Relaxed structures: Fm-3m ZrN(100) on P21/m Zn3Mo2O9(10-2)

10 cells of ZrN(100) on 1 of Zn3Mo2O9(10-2), with [01-3] along [010]; the film is strained by −2.1% and −4.8% in the plane and +1.2% along its normal. The learned potential PET-MAD placed the film on the substrate, for up to three pairs of terminations. DFT then relaxed up to 6 Å on each side of the interface, with the rest of the substrate held and the rest of the film rigid, and the same atoms of each slab alone.

The interface (20 Mo, 60 N, 90 O, 30 Zn and 60 Zr atoms), relaxed in r2SCAN+rVV10:
260
Lattice="7.0909 0 0 0 13.7823 0 0 0 48" pbc="T T F"
O 1.777 5.531 7.336
O 0.218 9.21 7.383
O 3.32 9.203 7.387
Zn 5.314 9.259 7.82
Mo 1.769 9.637 8.181
O 1.773 11.38 8.39
Mo 1.773 4.695 8.8
O 5.312 10.93 8.768
O 0.215 3.723 8.909
O 3.33 3.72 8.917
O 5.321 7.656 8.908
O 1.771 0.929 9.02
Zn 5.32 3.902 9.372
Zn 0.089 1.559 9.498
Zn 3.451 1.567 9.499
Zn 1.773 12.884 9.603
O 5.318 2.025 9.832
O 1.767 8.939 9.799
O 3.891 13.198 9.818
O 6.745 13.189 9.816
Mo 5.315 12.167 10.018
O 1.77 5.912 10.073
O 5.317 5.36 10.589
Mo 5.319 7.129 10.576
Zn 1.772 7.539 11.14
O 3.887 7.732 11.425
O 6.75 7.731 11.428
O 1.774 11.95 11.369
O 0.32 1.89 11.583
O 3.226 1.894 11.584
O 5.315 11.388 11.596
Zn 5.317 2.002 11.811
Mo 1.772 2.423 12.459
O 1.769 4.172 12.512
O 5.318 0.515 13.044
O 5.318 3.554 12.987
Mo 1.773 11.228 12.96
O 1.773 7.424 13.114
O 0.341 10.195 13.181
O 3.205 10.195 13.181
Zn 5.318 10.486 13.319
Zn 0 8.042 13.564
Zn 3.545 8.042 13.564
Zn 1.773 5.599 13.808
O 3.886 5.89 13.947
O 6.75 5.89 13.947
O 5.318 8.661 14.014
O 1.773 1.787 14.084
O 1.773 12.531 14.141
Mo 5.318 4.857 14.168
O 5.318 11.921 14.643
Mo 5.318 13.684 14.691
Zn 1.773 0.28 15.325
O 1.773 4.674 15.515
O 3.886 0.472 15.578
O 6.751 0.472 15.578
O 0.34 8.337 15.706
O 3.205 8.337 15.706
O 5.318 4.136 15.769
Zn 5.318 8.53 15.959
Mo 1.773 8.908 16.593
O 1.773 10.671 16.641
Mo 1.773 3.953 17.116
O 5.318 10.061 17.143
O 5.318 7.023 17.2
O 1.773 0.149 17.27
O 0.341 2.92 17.337
O 3.205 2.92 17.337
Zn 5.318 3.211 17.476
Zn 0 0.767 17.72
Zn 3.545 0.767 17.72
Zn 1.773 12.107 17.965
O 3.886 12.397 18.103
O 6.75 12.397 18.103
O 5.318 1.386 18.17
O 1.773 8.295 18.24
O 1.773 5.256 18.297
Mo 5.318 11.364 18.324
O 5.318 4.646 18.799
Mo 5.318 6.409 18.847
Zn 1.773 6.787 19.481
O 3.886 6.98 19.734
O 6.751 6.98 19.734
O 1.773 11.181 19.671
O 0.34 1.062 19.862
O 3.205 1.062 19.862
O 5.318 10.643 19.926
Zn 5.318 1.255 20.115
Mo 1.773 1.633 20.749
O 1.773 3.396 20.797
O 5.318 2.786 21.299
Mo 1.773 10.46 21.272
O 1.773 6.656 21.426
O 5.318 13.53 21.357
O 0.341 9.427 21.493
O 3.205 9.427 21.493
Zn 5.318 9.718 21.632
Zn 0 7.275 21.876
Zn 3.545 7.275 21.876
Zn 1.773 4.832 22.121
O 3.886 5.122 22.259
O 6.75 5.122 22.259
O 5.318 7.894 22.326
O 1.773 1.02 22.396
O 1.688 11.814 22.384
Mo 5.346 4.078 22.483
O 5.454 11.232 22.819
Mo 5.294 12.968 23.025
Zn 1.6 13.309 23.578
O 6.679 0.126 23.734
O 3.74 13.416 23.815
O 5.611 3.185 23.963
O 1.584 4.137 24.06
O 3.094 7.397 24.066
O 0.346 7.931 24.124
Zn 5.335 7.551 24.271
O 2.055 10.142 24.47
Mo 1.868 8.434 24.814
O 5.842 5.818 24.861
O 3.291 2.26 25.184
O 4.844 9.165 25.187
O 5.702 12.153 25.23
Zn 5.103 2.428 25.626
O 1.506 13.186 25.605
Zn 3.214 0.386 25.689
Mo 2.065 3.669 25.661
Zn 6.739 13.739 25.803
Mo 5.092 10.667 26.039
Zn 1.5 11.289 26.015
O 5.09 0.648 26.614
Mo 5.919 5.327 26.6
O 1.976 8.243 26.647
O 3.509 4.591 26.687
O 0.905 5.333 26.668
O 6.946 10.421 26.68
O 3.401 11.282 26.717
O 1.397 2.246 26.775
Zn 2.829 6.448 26.773
O 6.068 3.453 26.87
O 4.736 6.972 26.851
Zr 2.012 1.798 28.641
Zr 6.342 10.097 28.638
Zr 4.93 0.43 28.696
Zr 0.626 5.895 28.732
Zr 4.973 7.327 28.82
Zr 3.555 11.419 28.793
Zr 6.354 3.139 28.91
Zr 3.497 4.49 28.903
Zr 2.068 8.687 28.905
N 2.807 13.516 28.934
N 7.039 1.076 29.002
N 4.175 2.445 29.003
N 5.601 5.209 28.961
N 2.786 6.596 28.963
N 7.055 8.018 29.007
N 4.198 9.341 29.038
N 1.414 10.75 28.978
N 5.657 12.156 29.005
N 1.381 3.853 29.104
Zr 0.695 12.808 29.059
N 4.927 0.403 31.181
N 2.076 1.777 31.203
N 6.327 3.16 31.216
N 3.506 4.536 31.195
N 0.664 5.923 31.188
N 4.914 7.294 31.196
N 2.089 8.67 31.178
N 6.347 10.06 31.193
N 3.501 11.434 31.183
N 0.672 12.809 31.217
Zr 7.043 1.1 31.294
Zr 4.19 2.454 31.289
Zr 1.377 3.847 31.299
Zr 5.637 5.233 31.273
Zr 2.783 6.604 31.276
Zr 7.042 7.995 31.284
Zr 4.228 9.366 31.282
Zr 1.382 10.73 31.285
Zr 5.621 12.116 31.278
Zr 2.818 13.512 31.282
Zr 4.919 0.404 33.589
N 7.046 1.093 33.589
Zr 2.083 1.783 33.589
N 4.21 2.472 33.589
Zr 6.337 3.161 33.589
N 1.374 3.85 33.589
Zr 3.501 4.539 33.589
N 5.628 5.228 33.589
Zr 0.665 5.917 33.589
N 2.792 6.606 33.589
Zr 4.919 7.295 33.589
N 7.046 7.984 33.589
Zr 2.083 8.674 33.589
N 4.21 9.363 33.589
Zr 6.337 10.052 33.589
N 1.374 10.741 33.589
Zr 3.501 11.43 33.589
N 5.628 12.119 33.589
Zr 0.665 12.808 33.589
N 2.792 13.497 33.589
N 4.919 0.404 35.906
Zr 7.046 1.093 35.906
N 2.083 1.783 35.906
Zr 4.21 2.472 35.906
N 6.337 3.161 35.906
Zr 1.374 3.85 35.906
N 3.501 4.539 35.906
Zr 5.628 5.228 35.906
N 0.665 5.917 35.906
Zr 2.792 6.606 35.906
N 4.919 7.295 35.906
Zr 7.046 7.984 35.906
N 2.083 8.674 35.906
Zr 4.21 9.363 35.906
N 6.337 10.052 35.906
Zr 1.374 10.741 35.906
N 3.501 11.43 35.906
Zr 5.628 12.119 35.906
N 0.665 12.808 35.906
Zr 2.792 13.497 35.906
Zr 4.917 0.403 38.203
N 7.046 1.091 38.241
Zr 2.081 1.781 38.203
N 4.21 2.47 38.241
Zr 6.335 3.159 38.203
N 1.373 3.848 38.241
Zr 3.499 4.537 38.203
N 5.628 5.226 38.241
Zr 0.662 5.916 38.203
N 2.792 6.604 38.241
Zr 4.917 7.294 38.203
N 7.046 7.982 38.241
Zr 2.081 8.672 38.203
N 4.21 9.361 38.241
Zr 6.335 10.05 38.203
N 1.373 10.739 38.241
Zr 3.499 11.428 38.203
N 5.628 12.117 38.241
Zr 0.662 12.807 38.203
N 2.792 13.495 38.241
Zr 7.045 1.093 40.422
Zr 4.208 2.471 40.422
Zr 1.372 3.849 40.422
Zr 5.627 5.227 40.422
Zr 2.79 6.606 40.422
Zr 7.045 7.984 40.422
Zr 4.208 9.362 40.422
Zr 1.372 10.74 40.422
Zr 5.627 12.118 40.422
Zr 2.79 13.497 40.422
N 4.919 0.403 40.658
N 2.083 1.782 40.658
N 6.338 3.16 40.658
N 3.501 4.538 40.658
N 0.665 5.916 40.658
N 4.919 7.295 40.658
N 2.083 8.673 40.658
N 6.338 10.051 40.658
N 3.501 11.429 40.658
N 0.665 12.808 40.658

The slab of P21/m Zn3Mo2O9(10-2) alone (20 Mo, 90 O and 30 Zn atoms), relaxed in r2SCAN+rVV10:
140
Lattice="7.0909 0 0 0 13.7823 0 0 0 34.56" pbc="T T F"
O 1.777 5.531 6.894
O 0.218 9.21 6.941
O 3.32 9.203 6.945
Zn 5.314 9.259 7.378
Mo 1.769 9.637 7.738
O 1.773 11.38 7.948
O 5.312 10.93 8.326
Mo 1.773 4.695 8.358
O 0.215 3.723 8.466
O 3.33 3.72 8.475
O 5.321 7.656 8.465
O 1.771 0.929 8.578
Zn 5.32 3.902 8.93
Zn 0.089 1.559 9.056
Zn 3.451 1.567 9.057
Zn 1.773 12.884 9.161
O 5.318 2.025 9.389
O 1.767 8.939 9.357
O 3.891 13.198 9.376
O 6.745 13.189 9.373
O 1.77 5.912 9.631
Mo 5.315 12.167 9.576
O 5.317 5.36 10.147
Mo 5.319 7.129 10.134
Zn 1.772 7.539 10.698
O 1.774 11.95 10.926
O 3.887 7.732 10.982
O 6.75 7.731 10.985
O 0.32 1.89 11.141
O 3.226 1.894 11.142
O 5.315 11.388 11.154
Zn 5.317 2.002 11.369
Mo 1.772 2.423 12.017
O 1.769 4.172 12.069
O 5.318 3.554 12.545
Mo 1.773 11.228 12.518
O 5.318 0.515 12.602
O 1.773 7.424 12.672
O 0.341 10.195 12.739
O 3.205 10.195 12.739
Zn 5.318 10.486 12.877
Zn 0 8.042 13.122
Zn 3.545 8.042 13.122
Zn 1.773 5.599 13.366
O 3.886 5.89 13.505
O 6.75 5.89 13.505
O 1.773 1.787 13.641
O 5.318 8.661 13.572
Mo 5.318 4.857 13.726
O 1.773 12.531 13.698
O 5.318 11.921 14.201
Mo 5.318 13.684 14.249
Zn 1.773 0.28 14.883
O 3.886 0.472 15.136
O 6.751 0.472 15.136
O 1.773 4.674 15.072
O 5.318 4.136 15.327
O 0.34 8.337 15.264
O 3.205 8.337 15.264
Zn 5.318 8.53 15.517
Mo 1.773 8.908 16.151
O 1.773 10.671 16.198
Mo 1.773 3.953 16.674
O 5.318 10.061 16.701
O 1.773 0.149 16.828
O 5.318 7.023 16.758
O 0.341 2.92 16.895
O 3.205 2.92 16.895
Zn 5.318 3.211 17.033
Zn 0 0.767 17.278
Zn 3.545 0.767 17.278
Zn 1.773 12.107 17.522
O 5.318 1.386 17.728
O 3.886 12.397 17.661
O 6.75 12.397 17.661
O 1.773 8.295 17.797
O 1.773 5.256 17.855
Mo 5.318 11.364 17.882
O 5.318 4.646 18.357
Mo 5.318 6.409 18.405
Zn 1.773 6.787 19.039
O 1.773 11.181 19.229
O 3.886 6.98 19.292
O 6.751 6.98 19.292
O 0.34 1.062 19.42
O 3.205 1.062 19.42
O 5.318 10.643 19.483
Zn 5.318 1.255 19.673
Mo 1.773 1.633 20.307
O 1.773 3.396 20.355
Mo 1.773 10.46 20.83
O 5.318 2.786 20.857
O 5.318 13.53 20.914
O 1.773 6.656 20.984
O 0.341 9.427 21.051
O 3.205 9.427 21.051
Zn 5.318 9.718 21.189
Zn 0 7.275 21.434
Zn 3.545 7.275 21.434
Zn 1.773 4.832 21.678
O 3.886 5.122 21.817
O 6.75 5.122 21.817
O 5.318 7.894 21.884
O 1.773 1.02 21.954
Mo 5.318 4.09 22.043
O 1.773 11.769 22.006
O 5.318 11.138 22.497
Mo 5.318 12.889 22.539
Zn 1.773 13.321 23.188
O 1.774 3.929 23.395
O 3.873 13.428 23.423
O 6.764 13.427 23.423
O 5.319 3.388 23.645
O 0.345 7.571 23.567
O 3.201 7.571 23.566
Zn 5.318 7.772 23.856
Mo 1.773 8.174 24.423
O 1.773 9.944 24.422
O 5.317 9.393 24.926
Mo 1.774 3.162 24.977
O 0.348 2.131 25.175
O 3.2 2.131 25.175
O 5.318 6.393 25.225
O 1.773 13.3 25.17
Zn 5.32 2.434 25.394
Zn 3.641 13.762 25.501
Zn 6.995 13.76 25.501
Zn 1.774 11.426 25.609
O 5.318 0.613 25.993
O 1.775 7.629 26.085
O 3.771 11.603 26.065
O 6.866 11.602 26.063
O 1.774 4.404 26.223
Mo 5.318 10.62 26.19
O 5.32 3.939 26.61
Mo 5.319 5.678 26.835
Zn 1.774 6.053 27.215
O 3.772 6.105 27.638
O 6.867 6.107 27.636
O 5.319 9.805 27.668

The strained slab of Fm-3m ZrN(100) alone (60 N and 60 Zr atoms), relaxed in r2SCAN+rVV10:
120
Lattice="7.0909 0 0 0 13.7823 0 0 0 25.6" pbc="T T F"
N 7.014 1.115 6.909
N 4.177 2.493 6.909
N 1.341 3.871 6.909
N 5.595 5.249 6.909
N 2.759 6.628 6.909
N 7.014 8.006 6.909
N 4.177 9.384 6.909
N 1.341 10.762 6.909
N 5.595 12.14 6.908
N 2.759 13.519 6.909
Zr 4.886 0.426 7.085
Zr 2.05 1.804 7.085
Zr 6.304 3.182 7.085
Zr 3.468 4.56 7.085
Zr 0.632 5.939 7.085
Zr 4.886 7.317 7.085
Zr 2.05 8.695 7.085
Zr 6.304 10.073 7.085
Zr 3.468 11.451 7.085
Zr 0.632 12.83 7.085
N 4.886 0.426 9.305
Zr 7.013 1.115 9.318
N 2.05 1.804 9.305
Zr 4.177 2.493 9.318
N 6.304 3.182 9.305
Zr 1.341 3.871 9.318
N 3.468 4.56 9.305
Zr 5.595 5.249 9.318
N 0.632 5.939 9.305
Zr 2.759 6.628 9.318
N 4.886 7.317 9.305
Zr 7.013 8.006 9.318
N 2.05 8.695 9.305
Zr 4.177 9.384 9.318
N 6.304 10.073 9.305
Zr 1.341 10.762 9.318
N 3.468 11.451 9.305
Zr 5.595 12.14 9.318
N 0.632 12.83 9.305
Zr 2.759 13.519 9.318
Zr 4.886 0.426 11.642
N 7.013 1.115 11.642
Zr 2.05 1.804 11.642
N 4.177 2.493 11.642
Zr 6.304 3.182 11.642
N 1.341 3.871 11.642
Zr 3.468 4.56 11.642
N 5.595 5.249 11.642
Zr 0.632 5.938 11.642
N 2.759 6.628 11.642
Zr 4.886 7.317 11.642
N 7.013 8.006 11.642
Zr 2.05 8.695 11.642
N 4.177 9.384 11.642
Zr 6.304 10.073 11.642
N 1.341 10.762 11.642
Zr 3.468 11.451 11.642
N 5.595 12.14 11.642
Zr 0.632 12.83 11.642
N 2.759 13.519 11.642
N 4.886 0.426 13.959
Zr 7.013 1.115 13.959
N 2.05 1.804 13.959
Zr 4.177 2.493 13.959
N 6.304 3.182 13.959
Zr 1.341 3.871 13.959
N 3.468 4.56 13.959
Zr 5.595 5.249 13.959
N 0.632 5.938 13.959
Zr 2.759 6.628 13.959
N 4.886 7.317 13.959
Zr 7.013 8.006 13.959
N 2.05 8.695 13.959
Zr 4.177 9.384 13.959
N 6.304 10.073 13.959
Zr 1.341 10.762 13.959
N 3.468 11.451 13.959
Zr 5.595 12.14 13.959
N 0.632 12.83 13.959
Zr 2.759 13.519 13.959
Zr 4.884 0.424 16.257
N 7.013 1.113 16.294
Zr 2.048 1.802 16.257
N 4.177 2.491 16.294
Zr 6.302 3.18 16.257
N 1.34 3.869 16.294
Zr 3.466 4.559 16.257
N 5.595 5.247 16.294
Zr 0.629 5.937 16.257
N 2.759 6.626 16.294
Zr 4.884 7.315 16.257
N 7.013 8.004 16.294
Zr 2.048 8.693 16.257
N 4.177 9.382 16.294
Zr 6.302 10.072 16.257
N 1.34 10.76 16.294
Zr 3.466 11.45 16.257
N 5.595 12.139 16.294
Zr 0.629 12.828 16.257
N 2.759 13.517 16.294
Zr 7.012 1.114 18.475
Zr 4.175 2.492 18.475
Zr 1.339 3.87 18.475
Zr 5.594 5.249 18.475
Zr 2.757 6.627 18.475
Zr 7.012 8.005 18.475
Zr 4.175 9.383 18.475
Zr 1.339 10.761 18.475
Zr 5.594 12.14 18.475
Zr 2.757 13.518 18.475
N 4.886 0.425 18.711
N 2.05 1.803 18.711
N 6.305 3.181 18.711
N 3.468 4.559 18.711
N 0.632 5.938 18.711
N 4.886 7.316 18.711
N 2.05 8.694 18.711
N 6.305 10.072 18.711
N 3.468 11.451 18.711
N 0.632 12.829 18.711
